Relaxed structures from a DFT study of Ru on Al's site in GaAlAs2 (P-4m2)

They can include metastable forms and reference structures, such as a clean host or a free molecule. Learned potentials proposed many of the starting structures, and made any amorphous part.

A periodic cell (Al11As24Ga12Ru, charge -1), relaxed in r2SCAN:
48
Lattice="-4.0142 -8.0284 -5.6691 4.0142 -8.0284 5.6691 -8.0284 4.0142 5.6691" pbc="T T T"
Ga -4.039 -8.003 -5.621
Al -6.167 -6.012 -2.819
As -1.997 -7.868 -1.56
As -2.016 -4.182 -1.561
As -2.012 -12.021 -1.415
As -6.033 -8.027 -1.431
As -6.048 -4.002 -1.414
Ga -3.971 -7.997 -0.06
Ga -3.972 -4.051 -0.066
Ga -4.027 -12.029 0.004
Ga -8.011 -8.034 0.03
Ga -0.021 -12.063 0.052
Ga -8.013 -3.981 0.078
As -4.027 -10.011 1.404
As -0.042 -10.014 1.4
As -7.993 -6.031 1.449
As -4.018 -6.023 1.42
As 0.001 -6.021 1.416
As -3.918 -2.025 1.371
As 0.027 -2.026 1.387
As -0.144 -14.049 1.528
As -7.9 -2.011 1.568
Ru -10.049 -2.008 2.606
Al 1.96 -10.074 2.823
Al -2.032 -10.035 2.833
Al -10.02 -5.984 2.82
Al -2.005 -6.021 2.825
Al 1.994 -6.018 2.837
Al -5.859 -2.013 2.841
Al -1.957 -1.995 2.817
Al -6.008 -10.028 2.868
Al -5.994 -6.036 2.875
As -2.021 -8.029 4.249
As 1.997 -8.041 4.25
As -2.006 -4.006 4.234
As -6.022 -12.026 4.303
As -6.014 -8.039 4.308
As -5.989 -4.012 4.257
As -5.99 -0.01 4.258
Ga -8.064 -3.986 5.605
Ga -8.068 -0.029 5.599
Ga -3.99 -8.064 5.749
Ga -0.01 -8.025 5.67
Ga -3.999 -4.019 5.689
As -4.038 -6.014 7.12
As -0.102 -6.014 7.085
As -4.005 -2.014 7.121
Al -2.055 -6.01 8.555

A periodic cell (Al11As24Ga12Ru, charge -1, atomic moments summing to 1.5 μB), relaxed in r2SCAN:
48
Lattice="-4.0142 -8.0284 -5.6691 4.0142 -8.0284 5.6691 -8.0284 4.0142 5.6691" pbc="T T T"
Al -6.008 -6.02 -2.854
Al -2.008 -9.967 -2.837
As -2.02 -12.012 -1.441
As -6.02 -8.013 -1.414
As -2.006 -7.932 -1.407
As -2.009 -4.112 -1.409
As -6.003 -4.022 -1.428
Ga -0.001 -16.035 -0.003
Ga -0.014 -12.068 -0.008
Ga -8.035 -8.016 0.001
Ga -4 -8.022 0.018
Ga -0.019 -8.037 0.015
Ga -8.014 -3.988 -0.012
Ga -3.998 -4.011 0.016
Ga -0.015 -4.005 0.012
As 0.015 -14.047 1.433
As 0.001 -10.064 1.415
As -4.016 -10.045 1.431
As -8.03 -6.001 1.416
As -4.029 -6.015 1.447
As 0.008 -6.019 1.432
As -8.042 -2.011 1.437
As -4.005 -1.992 1.434
As -0.002 -1.98 1.421
Al -6.023 -10.039 2.84
Al -1.995 -10.05 2.833
Al -6.035 -6.012 2.85
Al -2.003 -6.01 2.832
Al 2.002 -6.02 2.838
Ru -10.04 -2.006 2.819
Al -6.032 -2 2.822
Al -2 -1.986 2.845
As -6.024 -12.052 4.237
As 2.014 -8.061 4.228
As -6.028 -8.029 4.24
As -1.992 -8.026 4.222
As -2.015 -4.006 4.248
As -6.031 0.003 4.248
As -6.036 -4.002 4.252
Ga -3.998 -8.069 5.651
Ga 0.01 -8.034 5.662
Ga -4.029 -4.017 5.674
Ga -0.003 -4.012 5.668
As -4.017 -6.046 7.071
As -0.006 -6.026 7.082
As -4.017 -2.004 7.092
Al -6.02 -6.092 8.495
Al -2.016 -6.029 8.496

A periodic cell (Al11As24Ga12Ru, charge +1), relaxed in r2SCAN:
48
Lattice="-4.0142 -8.0284 -5.6691 4.0142 -8.0284 5.6691 -8.0284 4.0142 5.6691" pbc="T T T"
Al -6.013 -6.015 -2.802
Ru -2.003 -6.02 -2.807
As -2.015 -8.004 -1.467
As -2.019 -4.051 -1.456
As -1.993 -12.049 -1.413
As -6.031 -8.036 -1.439
As -6.048 -3.993 -1.416
Ga -4.039 -8.017 -0.006
Ga -8.071 -4.041 -0.007
Ga -4.045 -4.031 -0.004
As -4.005 -10.034 1.397
As -0.007 -10.032 1.415
As -8.033 -6.038 1.4
As -4.018 -6.024 1.417
As -0.005 -6.033 1.424
As -4.037 -2.013 1.406
As -0.023 -2.019 1.4
As 0.086 -14.053 1.472
As -8.11 -2.009 1.456
Al -6.015 -10.026 2.81
Al -2.013 -10.026 2.83
Al -10.042 -6.049 2.784
Al -6.031 -6.015 2.818
Al -2.013 -6.023 2.835
Al -2.026 -2.015 2.826
Al -6.035 -2.02 2.853
As -6.024 -12.039 4.212
As -6.017 -8.024 4.222
As -6.013 -4.026 4.241
As -1.999 -4.016 4.233
As -6.018 0.001 4.227
As -2.009 -8.033 4.251
As 2.015 -8.03 4.262
Ga -7.993 -8.007 5.659
Ga -4.032 -8.009 5.653
Ga 0 -8.033 5.67
Ga -8.015 -4.006 5.651
Ga -4 -4.01 5.655
Ga 0.005 -4.013 5.657
Ga -8.01 -0.028 5.653
Ga -4.019 -0.018 5.654
Ga -7.999 3.99 5.654
As -3.995 -6.018 7.074
As 0.033 -6.021 7.075
As -4.01 -2.013 7.078
Al -6.006 -6.004 8.46
Al -1.984 -6.027 8.485
Al -6.013 -2.012 8.486

A periodic cell (Al11As24Ga12Ru, charge -3, atomic moments summing to 1.5 μB), relaxed in r2SCAN:
48
Lattice="-4.0142 -8.0284 -5.6691 4.0142 -8.0284 5.6691 -8.0284 4.0142 5.6691" pbc="T T T"
Al -6.037 -6.025 -2.869
Al -2.006 -9.959 -2.777
As -1.987 -7.894 -1.495
As -1.986 -4.146 -1.5
As -2.037 -12.031 -1.445
As -6.004 -8.008 -1.401
As -5.988 -4.036 -1.431
Ga -0.04 -16.028 0.021
Ga -0.041 -12.101 0.023
Ga -0.068 -8.057 -0.018
Ga -8.024 -8.001 0.011
Ga -3.925 -8.038 -0.018
Ga -7.979 -3.966 0.036
Ga -3.925 -3.999 -0.038
Ga -0.065 -3.965 -0.013
As -0.05 -14.067 1.428
As -4.029 -10.055 1.447
As -0.006 -10.079 1.422
As -4.016 -6.013 1.42
As 0.009 -6.011 1.387
As -3.967 -1.984 1.431
As 0.031 -1.969 1.446
As -8.026 -6.008 1.453
As -7.992 -2.007 1.479
Ru -10.057 -2.006 2.688
Al -1.998 -10.068 2.835
Al -1.988 -6.011 2.806
Al 1.976 -6.019 2.83
Al -5.985 -1.986 2.817
Al -1.973 -1.964 2.842
Al 1.967 -10.114 2.876
Al -6.023 -10.05 2.873
Al -6.005 -6.022 2.855
As -1.994 -8.022 4.207
As 1.988 -8.044 4.209
As -6.031 -3.999 4.25
As -2.014 -4.003 4.24
As -6.026 -12.053 4.285
As -6.026 -8.032 4.272
As -6.029 0.006 4.264
Ga -3.98 -8.083 5.698
Ga 0.003 -8.027 5.66
Ga -4.031 -4.023 5.679
Ga -0.01 -4.021 5.68
As -4.051 -6.032 7.101
As -0.06 -6.031 7.096
As -4.015 -2.003 7.105
Al -2.051 -6.019 8.524

A periodic cell (Al11As24Ga12Ru, charge -2, atomic moments summing to 0.7 μB), relaxed in r2SCAN:
48
Lattice="-4.0142 -8.0284 -5.6691 4.0142 -8.0284 5.6691 -8.0284 4.0142 5.6691" pbc="T T T"
Al -2.01 -9.942 -2.812
Al -6.088 -6.023 -2.844
As -2.041 -12.004 -1.451
As -1.994 -7.849 -1.476
As -2.004 -4.197 -1.529
As -6.012 -8.017 -1.406
As -6.02 -4.026 -1.411
Ga -0.024 -16.019 0.035
Ga -0.046 -12.074 0.007
Ga -8.022 -8.008 0.018
Ga -3.948 -8.037 -0.009
Ga -0.05 -8.041 -0.012
Ga -3.951 -4.041 -0.04
Ga -0.053 -4.02 -0.04
Ga -8.001 -3.958 0.055
As -4.028 -10.054 1.443
As -0.016 -10.065 1.415
As -4.022 -6.025 1.434
As 0.014 -6.018 1.411
As -3.943 -2.012 1.401
As 0.02 -1.995 1.406
As -0.1 -14.023 1.454
As -8.017 -6.004 1.452
As -7.962 -1.972 1.502
Ru -10.065 -2.021 2.66
Al -2.005 -10.06 2.839
Al 1.979 -10.122 2.835
Al -1.992 -6.011 2.814
Al 1.99 -6.015 2.839
Al -5.941 -2.001 2.817
Al -1.967 -1.979 2.835
Al -6.019 -10.041 2.873
Al -6.008 -6.024 2.871
As 2.011 -8.059 4.226
As -1.986 -8.021 4.213
As -2.014 -4.004 4.241
As -6.024 -12.043 4.29
As -6.021 -8.034 4.284
As -6.022 -4 4.257
As -6.013 -0.003 4.255
Ga -3.97 -8.068 5.69
Ga 0.01 -8.034 5.661
Ga -4.023 -4.014 5.683
Ga -0.013 -4.016 5.675
As -4.036 -6.028 7.095
As -0.068 -6.031 7.09
As -4.01 -2.001 7.112
Al -2.048 -6.018 8.531

A periodic cell (Al11As24Ga12Ru, charge -2, atomic moments summing to 2.2 μB), relaxed in r2SCAN:
48
Lattice="-4.0142 -8.0284 -5.6691 4.0142 -8.0284 5.6691 -8.0284 4.0142 5.6691" pbc="T T T"
Al -5.989 -6.021 -2.871
Al -2.013 -10.002 -2.802
Ru -2.006 -6.017 -2.831
As -2.029 -12.045 -1.442
As -6.014 -8.011 -1.414
As -2.006 -8 -1.431
As -5.99 -4.028 -1.435
As -1.998 -4.037 -1.434
Ga -0.023 -16.029 0.009
Ga -0.027 -12.096 0.006
Ga -0.042 -8.056 -0.001
Ga -8.03 -8.009 0.001
Ga -3.974 -8.047 0.001
Ga -7.992 -3.973 0.009
Ga -3.967 -3.995 -0.007
Ga -0.039 -3.972 -0.001
As 0.039 -14.063 1.433
As -4.024 -10.055 1.444
As 0.007 -10.073 1.419
As -8.038 -6.005 1.427
As -4.023 -6.018 1.42
As 0.004 -6.011 1.396
As -8.052 -2.007 1.446
As -4.008 -1.987 1.44
As 0.01 -1.978 1.438
Al -1.989 -10.054 2.831
Al -6.025 -6.018 2.838
Al -1.998 -6.011 2.81
Al 1.987 -6.021 2.823
Al -6.04 -1.993 2.819
Al -1.996 -1.981 2.842
Al 1.996 -10.067 2.856
Al -6.025 -10.046 2.86
As -6.026 -8.024 4.249
As -1.992 -8.019 4.212
As 1.998 -8.03 4.221
As -6.037 -4.005 4.245
As -2.015 -4.009 4.241
As -6.023 -12.055 4.259
As -6.033 0.008 4.252
Ga -3.989 -8.075 5.672
Ga 0.004 -8.029 5.661
Ga -4.031 -4.019 5.672
Ga -0.006 -4.019 5.671
As -4.029 -6.035 7.08
As -0.015 -6.028 7.091
As -4.013 -2.003 7.093
Al -2.025 -6.019 8.505

A periodic cell (Al23As48Ga24Ru, charge -1, atomic moments summing to 1.4 μB), relaxed in r2SCAN:
96
Lattice="8.0284 0 -11.3381 4.0142 12.0426 -5.6691 8.0284 4.0142 11.3381" pbc="T T T"
Al 10.052 10.037 -14.174
As 14.086 12.087 -12.879
As 10.04 8.025 -12.759
As 10.04 12.048 -12.769
Ga 12.094 12.068 -11.403
Ga 8.018 3.974 -11.301
Ga 8.036 8.015 -11.332
Ga 12.049 8.024 -11.335
Ga 8.041 12.04 -11.341
As 8.023 1.973 -9.873
As 8.036 6.012 -9.91
As 12.03 6.016 -9.914
As 8.032 10.032 -9.918
As 12.06 10.055 -9.947
As 16.056 14.048 -9.942
Ru 10.027 2.04 -8.523
Al 6.03 6.014 -8.5
Al 10.035 6.025 -8.482
Al 6.027 10.045 -8.495
Al 14.053 10.034 -8.513
Al 10.054 10.052 -8.525
As 6.03 4.009 -7.09
As 10.046 4.007 -7.115
As 6.025 8.027 -7.093
As 14.047 8.026 -7.095
As 10.038 8.054 -7.1
As 6.021 12.043 -7.075
As 10.044 12.046 -7.105
As 14.057 12.044 -7.098
Ga 4.024 4.012 -5.674
Ga 8.061 4.032 -5.687
Ga 12.018 4.032 -5.683
Ga 4.019 8.026 -5.665
Ga 8.035 8.025 -5.67
Ga 12.036 8.028 -5.672
Ga 12.047 12.044 -5.681
Ga 16.064 12.039 -5.672
Ga 8.042 12.055 -5.656
As 8.036 2.012 -4.27
As 4.019 10.034 -4.258
As 8.039 10.026 -4.261
As 12.046 10.038 -4.253
As 12.067 14.045 -4.25
As 16.073 14.05 -4.252
As 4.015 2.006 -4.248
As 4.012 6.014 -4.243
As 8.02 6.024 -4.236
As 12.047 6.034 -4.239
As 16.063 10.033 -4.243
Al 10.04 2.006 -2.855
Al 6.031 10.028 -2.855
Al 2.011 2.003 -2.822
Al 6.035 2.006 -2.848
Al 2.012 6.004 -2.817
Al 6.015 6.008 -2.82
Al 10.034 6.026 -2.836
Al 14.047 6.025 -2.832
Al 10.036 10.038 -2.839
Al 14.05 10.033 -2.835
Al 10.062 14.041 -2.83
Al 14.069 14.051 -2.838
As 2.004 4.002 -1.395
As 6.001 3.995 -1.406
As 10.026 4.011 -1.431
As 14.039 4.005 -1.442
As 6.019 8.022 -1.426
As 10.03 8.032 -1.422
As 14.052 8.029 -1.417
As 10.054 12.037 -1.416
As 14.06 12.043 -1.423
Ga 8.021 4.006 -0.004
Ga 12.037 4.014 -0.015
Ga 16.036 4.035 0.007
Ga 8.02 8.026 -0.001
Ga 12.037 8.026 -0.004
Ga 8.008 12.048 -0.044
Ga 12.052 12.037 0.003
Ga 3.998 3.959 0.06
As 8.014 6.017 1.419
As 12.016 6.017 1.413
As 8.027 10.042 1.41
As 12.047 10.03 1.427
As 12.048 14.047 1.424
As 4.006 1.946 1.51
Al 6.007 6.011 2.834
Al 10.02 6.018 2.829
Al 14.031 6.023 2.816
Al 10.032 10.032 2.83
Al 10.023 14.045 2.817
As 10.04 4.015 4.249
As 10.035 8.025 4.247
As 10.042 12.04 4.242
As 6.02 4.011 4.251
Ga 8.025 4.014 5.666
Ga 8.025 8.025 5.669
As 8.033 6.019 7.095

A periodic cell (Al23As48Ga24Ru, charge +1), relaxed in r2SCAN:
96
Lattice="8.0284 0 -11.3381 4.0142 12.0426 -5.6691 8.0284 4.0142 11.3381" pbc="T T T"
As 10.032 8.03 -12.764
As 10.027 12.034 -12.753
As 14.058 12.11 -12.796
Ga 12.04 8.039 -11.353
Ga 8.049 4.032 -11.341
Ga 12.023 12.063 -11.336
As 8.095 2.005 -9.876
As 8.02 6.028 -9.92
As 12.054 6.034 -9.92
As 8.027 10.03 -9.917
As 12.048 10.042 -9.925
As 16.066 14.05 -9.897
Al 6.029 2.006 -8.468
Ru 10.034 2.012 -8.501
Al 10.036 6.016 -8.539
Al 10.03 10.031 -8.508
Al 14.047 10.04 -8.502
Al 14.052 14.05 -8.491
As 6.014 4.02 -7.085
As 10.041 3.951 -7.124
As 6.016 8.027 -7.093
As 10.039 8.009 -7.095
As 14.048 8.03 -7.096
As 6.022 12.039 -7.101
As 10.032 12.041 -7.078
As 14.044 12.043 -7.086
Ga 8.007 3.996 -5.664
Ga 12.07 3.992 -5.662
Ga 8.024 8.019 -5.685
Ga 12.045 8.022 -5.674
Ga 4.038 12.019 -5.668
Ga 8.008 12.015 -5.67
Ga 12.043 12.032 -5.659
Ga 16.051 12.038 -5.668
As 4.01 2.007 -4.253
As 8.034 6.016 -4.253
As 12.036 6.014 -4.254
As 12.02 14.046 -4.252
As 8.026 2.007 -4.233
As 4.013 6.02 -4.246
As 4.005 10.023 -4.248
As 8.037 10.018 -4.249
As 12.048 10.02 -4.241
As 16.055 10.033 -4.248
As 16.042 14.043 -4.245
Al 6.021 10.039 -2.865
Al 6.007 2.005 -2.829
Al 6.016 6.018 -2.836
Al 10.036 6.011 -2.833
Al 14.055 6.011 -2.841
Al 10.042 10.025 -2.833
Al 14.058 10.025 -2.826
Al 18.06 10.042 -2.841
Al 10.033 14.047 -2.803
Al 14.033 14.047 -2.832
Al 18.052 14.048 -2.837
As 2.008 4.016 -1.432
As 6.016 4.007 -1.405
As 10.039 4.012 -1.412
As 14.056 4.024 -1.404
As 6.027 8.042 -1.427
As 10.041 8.02 -1.424
As 14.053 8.009 -1.412
As 10.042 12.033 -1.42
As 14.045 12.038 -1.425
Ga 3.991 4.036 0.002
Ga 8.03 4.017 0.007
Ga 12.046 4.009 0.011
Ga 8.034 8.022 -0.006
Ga 12.045 8.025 0.004
Ga 12.049 12.037 0.006
Ga 16.052 12.048 -0.01
Ga 8.056 12.058 0.012
Ga 16.044 16.052 0.005
As 8.043 6.024 1.425
As 12.07 6.019 1.423
As 8.016 10.032 1.411
As 12.041 10.032 1.422
As 12.043 14.045 1.421
As 3.949 2.002 1.462
Al 6.033 6.025 2.834
Al 10.054 6.024 2.839
Al 10.031 10.041 2.827
Al 14.045 10.035 2.835
Al 14.049 14.041 2.829
Al 10.053 14.051 2.852
As 6.031 4.019 4.248
As 10.034 4.014 4.245
As 10.028 8.034 4.241
As 10.03 12.04 4.249
Ga 8.038 4.012 5.675
Ga 8.023 8.031 5.666
Ga 12.028 8.032 5.669
Ga 12.037 12.031 5.662
As 8.029 6.022 7.084
Al 10.033 6.021 8.496

A periodic cell (Al23As48Ga24Ru, charge -2, atomic moments summing to 2.1 μB), relaxed in r2SCAN:
96
Lattice="8.0284 0 -11.3381 4.0142 12.0426 -5.6691 8.0284 4.0142 11.3381" pbc="T T T"
Al 10.058 10.041 -14.168
As 10.045 8.028 -12.752
As 10.058 12.049 -12.759
As 14.052 12.068 -12.793
Ga 12.1 12.022 -11.355
Ga 8.036 8.012 -11.325
Ga 12.055 8.008 -11.317
Ga 8.053 12.042 -11.345
As 8.06 2.005 -9.89
As 8.04 6.004 -9.914
As 12.035 5.996 -9.915
As 8.031 10.035 -9.917
As 12.043 10.018 -9.906
As 16.053 14.041 -9.937
Al 6.048 2.007 -8.532
Ru 10.038 2.007 -8.504
Al 6.038 6.017 -8.497
Al 10.039 6 -8.472
Al 6.025 10.048 -8.495
Al 10.046 10.033 -8.503
Al 14.053 10.02 -8.501
As 6.045 4.008 -7.09
As 10.04 3.986 -7.121
As 6.029 8.033 -7.086
As 10.031 8.04 -7.09
As 14.045 8.02 -7.078
As 6.026 12.042 -7.076
As 10.051 12.041 -7.112
As 14.061 12.041 -7.099
Ga 4.045 4.006 -5.668
Ga 8.086 4.033 -5.684
Ga 11.995 4.029 -5.683
Ga 4.022 8.042 -5.657
Ga 8.038 8.047 -5.651
Ga 12.028 8.028 -5.66
Ga 16.062 12.04 -5.67
Ga 8.054 12.093 -5.655
Ga 12.046 12.056 -5.685
As 8.037 2.005 -4.271
As 12.034 10.052 -4.257
As 16.078 14.055 -4.251
As 4.026 2.002 -4.24
As 4.018 6.02 -4.247
As 8.026 6.039 -4.238
As 12.047 6.03 -4.232
As 16.061 10.032 -4.242
As 4.028 10.051 -4.249
As 8.023 10.058 -4.248
As 12.059 14.049 -4.24
Al 10.037 2.006 -2.855
Al 2.019 2.005 -2.816
Al 6.052 2.006 -2.845
Al 2.016 6.011 -2.82
Al 6.032 6.022 -2.832
Al 10.034 6.036 -2.832
Al 14.043 6.031 -2.824
Al 10.024 10.05 -2.836
Al 14.038 10.044 -2.843
Al 6.026 10.056 -2.807
Al 14.068 14.049 -2.84
As 2.01 4.013 -1.407
As 6.033 4.015 -1.44
As 10.035 4.015 -1.431
As 14.042 4.003 -1.443
As 6.016 8.018 -1.421
As 10.023 8.04 -1.414
As 14.042 8.048 -1.431
As 10.023 12.049 -1.416
As 14.054 12.045 -1.416
Ga 4.038 3.96 0.016
Ga 8.027 4.003 -0.008
Ga 12.043 4.023 -0.014
Ga 16.04 4.062 0.012
Ga 8.014 8.022 0.01
Ga 12.037 8.026 -0.005
Ga 16.042 7.98 0.017
Ga 7.977 12.019 -0.017
Ga 12.03 12.038 -0.005
As 8.018 6.008 1.425
As 12.031 6.021 1.425
As 8.042 10.02 1.442
As 12.051 10.031 1.428
As 12.046 14.05 1.42
As 3.989 2.005 1.45
Al 6 2.006 2.809
Al 6.006 6.009 2.839
Al 10.027 6.018 2.833
Al 10.044 10.025 2.846
Al 10.018 14.046 2.814
As 10.043 12.044 4.248
As 6.008 4.006 4.251
As 10.042 4.011 4.251
As 10.05 8.021 4.261
Ga 8.017 4.018 5.661
Ga 8.03 8.019 5.675
As 8.034 6.017 7.105

A periodic cell (Al23As48Ga24Ru, atomic moments summing to 0.7 μB), relaxed in r2SCAN:
96
Lattice="8.0284 0 -11.3381 4.0142 12.0426 -5.6691 8.0284 4.0142 11.3381" pbc="T T T"
Al 10.031 6.016 -14.155
Al 10.042 10.042 -14.171
As 10.03 8.033 -12.759
As 10.022 12.048 -12.76
As 14.064 12.153 -12.833
Ga 12.043 8.034 -11.351
Ga 12.053 12.064 -11.375
Ga 8.034 0.017 -11.311
As 8.013 6.029 -9.921
As 12.042 6.026 -9.924
As 8.023 10.037 -9.911
As 12.051 10.046 -9.937
As 16.067 14.044 -9.918
As 7.984 2.022 -9.845
Ru 10.039 2.014 -8.605
Al 10.028 5.987 -8.53
Al 6.021 10.048 -8.488
Al 10.041 10.027 -8.517
Al 14.052 10.035 -8.517
As 10.021 3.909 -7.156
As 5.998 4.02 -7.083
As 6.014 8.032 -7.091
As 10.036 8.001 -7.107
As 14.046 8.028 -7.101
As 10.041 12.036 -7.094
As 14.057 12.04 -7.103
As 6.027 12.054 -7.067
Ga 8.023 3.997 -5.692
Ga 12.035 3.982 -5.702
Ga 8.028 8.021 -5.684
Ga 12.039 8.018 -5.681
Ga 8.042 12.04 -5.652
Ga 12.054 12.036 -5.681
Ga 16.057 12.037 -5.67
As 8.025 2.004 -4.255
As 8.028 6.012 -4.264
As 12.034 6.003 -4.273
As 8.042 10.021 -4.256
As 12.048 10.027 -4.258
As 12.083 14.042 -4.263
As 16.073 14.049 -4.255
As 4.007 2.011 -4.245
As 4.004 6.026 -4.237
As 4.017 10.037 -4.246
As 16.059 10.032 -4.243
Al 10.034 6.012 -2.851
Al 6.032 10.066 -2.856
Al 2.004 2.009 -2.823
Al 6.019 2.005 -2.839
Al 10.037 2.004 -2.848
Al 6.019 6.024 -2.839
Al 14.041 6.013 -2.849
Al 10.046 10.032 -2.841
Al 14.05 10.031 -2.836
Al 10.105 14.039 -2.824
Al 14.074 14.051 -2.839
As 2 4.007 -1.398
As 6.018 4.011 -1.419
As 10.035 4.01 -1.433
As 14.054 4.023 -1.414
As 10.033 8.021 -1.439
As 14.038 8.017 -1.427
As 6.025 8.051 -1.434
As 10.059 12.034 -1.42
As 14.049 12.043 -1.428
Ga 4.012 4 0.024
Ga 8.031 4.01 -0.006
Ga 12.037 4.015 -0.007
Ga 8.029 8.023 -0.011
Ga 12.029 8.025 -0.007
Ga 16.04 8.025 0.015
Ga 12.055 12.038 0.01
Ga 8.032 12.056 -0.029
Ga 16.049 12.05 -0.003
As 8.012 6.018 1.414
As 12.003 6.02 1.412
As 8.023 10.039 1.397
As 12.039 10.028 1.422
As 12.05 14.052 1.426
As 4.064 1.99 1.487
Al 6.013 6.016 2.833
Al 10.011 6.024 2.833
Al 13.983 6.03 2.849
Al 10.026 10.04 2.824
Al 14.041 10.036 2.838
Al 10.044 14.054 2.839
As 6.033 4.008 4.243
As 10.034 4.016 4.245
As 10.023 8.034 4.242
As 10.034 12.043 4.245
Ga 8.032 4.017 5.674
Ga 12.035 4.015 5.675
Ga 8.019 8.03 5.666
Ga 12.023 8.037 5.676
Ga 12.037 12.044 5.671
As 8.029 6.024 7.092

A periodic cell (Al11As24Ga12Ru, atomic moments summing to 0.7 μB), relaxed in r2SCAN:
48
Lattice="-4.0142 -8.0284 -5.6691 4.0142 -8.0284 5.6691 -8.0284 4.0142 5.6691" pbc="T T T"
Ga -4.016 -8.014 -5.646
Al -6.077 -6.008 -2.811
As -1.982 -7.945 -1.474
As -2.007 -4.101 -1.467
As -2.012 -12.027 -1.416
As -6.026 -8.026 -1.429
As -6.053 -3.995 -1.404
Ga -4.019 -12.035 0.006
Ga -0.012 -12.044 0.026
Ga -4.002 -8.01 -0.023
Ga -8.052 -4.011 0.043
Ga -4.017 -4.024 -0.018
As -4.014 -10.023 1.413
As -0.024 -10.034 1.429
As -8.013 -6.038 1.43
As -4.013 -6.019 1.42
As -0.003 -6.023 1.433
As -3.984 -2.01 1.409
As 0.002 -2.007 1.409
As -0.035 -14.041 1.493
As -8.023 -2.021 1.529
Al 1.993 -10.052 2.826
Al -6.016 -10.03 2.845
Al -10.029 -6.004 2.814
Al -2.011 -6.022 2.846
Al 2.003 -6.024 2.844
Ru -10.053 -2.001 2.788
Al -1.991 -2.004 2.835
Al -2.024 -10.022 2.85
Al -6.01 -6.031 2.851
Al -5.966 -2.023 2.858
As -2.004 -4.011 4.246
As -6.028 -12.034 4.261
As -6.032 -8.035 4.271
As -2.028 -8.026 4.272
As 2.003 -8.04 4.267
As -6 -4.026 4.263
As -6.006 -0.007 4.252
Ga -4.035 -8.051 5.715
Ga -0.011 -8.022 5.681
Ga -8.023 -4.006 5.662
Ga -3.999 -4.021 5.685
Ga -8.029 -0.016 5.653
Ga -4.006 -0.015 5.678
As -4.022 -6.026 7.107
As -0.034 -6.014 7.096
As -4.013 -2.014 7.108
Al -2.024 -6.021 8.527

A periodic cell (Al11As24Ga12Ru, charge -1, net moment 2 μB), relaxed in HSE06:
48
Lattice="-4.0142 -8.0284 -5.6691 4.0142 -8.0284 5.6691 -8.0284 4.0142 5.6691" pbc="T T T"
Al -6.005 -6.026 -2.865
Al -2.006 -9.941 -2.821
As -2.02 -12.001 -1.45
As -6.012 -8.014 -1.414
As -1.999 -7.906 -1.393
As -2.016 -4.139 -1.399
As -6.004 -4.03 -1.439
Ga -0.009 -16.032 -0.006
Ga -0.019 -12.069 -0.011
Ga -8.036 -8.015 -0.004
Ga -3.994 -8.025 0.02
Ga -0.013 -8.034 0.019
Ga -8.004 -3.989 -0.008
Ga -4.004 -4.004 0.014
Ga -0.021 -4.002 0.007
As 0.006 -14.046 1.419
As 0.008 -10.064 1.415
As -4.019 -10.048 1.436
As -8.033 -6.005 1.421
As -4.026 -6.011 1.438
As 0.011 -6.013 1.432
As -8.034 -2.011 1.424
As -4.001 -1.991 1.44
As 0.012 -1.979 1.42
Al 2.003 -10.132 2.844
Al -6.03 -10.042 2.841
Al -1.993 -10.048 2.832
Al -6.031 -6.018 2.847
Al -2.002 -6.009 2.829
Al 2.003 -6.022 2.847
Ru -10.041 -2.007 2.801
Al -6.036 -2 2.815
Al -1.99 -1.986 2.841
As -6.019 -12.049 4.248
As 2.008 -8.072 4.222
As -6.026 -8.033 4.244
As -1.995 -8.023 4.221
As -6.035 -4.004 4.246
As -2.012 -4.004 4.245
As -6.036 0.001 4.245
Ga -3.996 -8.063 5.659
Ga 0.007 -8.034 5.663
Ga -4.029 -4.022 5.671
Ga 0 -4.015 5.67
As -4.027 -6.043 7.083
As -0.013 -6.027 7.089
As -4.022 -2.004 7.088
Al -2.022 -6.023 8.501

A periodic cell (Al11As24Ga12Ru, charge -2, net moment 3 μB), relaxed in HSE06:
48
Lattice="-4.0142 -8.0284 -5.6691 4.0142 -8.0284 5.6691 -8.0284 4.0142 5.6691" pbc="T T T"
Al -5.983 -6.027 -2.879
Al -2.006 -9.989 -2.793
As -2.021 -12.037 -1.446
As -6.007 -8.012 -1.411
As -2.008 -7.997 -1.423
As -5.996 -4.037 -1.439
As -1.991 -4.043 -1.422
Ga -0.03 -16.021 0.005
Ga -0.026 -12.098 0.011
Ga -0.048 -8.064 -0.004
Ga -8.032 -8.006 -0.005
Ga -3.968 -8.049 0.006
Ga -7.992 -3.972 0.01
Ga -3.966 -3.984 -0.014
Ga -0.041 -3.967 0.007
As 0.032 -14.065 1.424
As -4.03 -10.059 1.447
As 0.012 -10.074 1.423
As -8.032 -6.006 1.43
As -4.015 -6.009 1.413
As 0.005 -6.017 1.392
As -8.049 -2.003 1.431
As -4.008 -1.987 1.446
As 0.022 -1.967 1.439
Al -1.99 -10.057 2.832
Al -6.016 -6.022 2.839
Al -1.994 -6.009 2.81
Al 1.986 -6.018 2.828
Ru -10.034 -2.003 2.833
Al -6.049 -1.99 2.807
Al -1.989 -1.979 2.837
Al 1.993 -10.084 2.87
Al -6.034 -10.048 2.858
As -1.995 -8.019 4.21
As 1.994 -8.036 4.211
As -6.041 -4.002 4.24
As -2.014 -4.004 4.24
As -6.025 -12.052 4.263
As -6.026 -8.03 4.252
As -6.042 0.004 4.252
Ga -3.988 -8.069 5.675
Ga 0.003 -8.029 5.661
Ga -4.033 -4.026 5.668
Ga 0 -4.024 5.672
As -4.035 -6.035 7.092
As -0.018 -6.03 7.099
As -4.021 -2.003 7.084
Al -2.028 -6.018 8.51
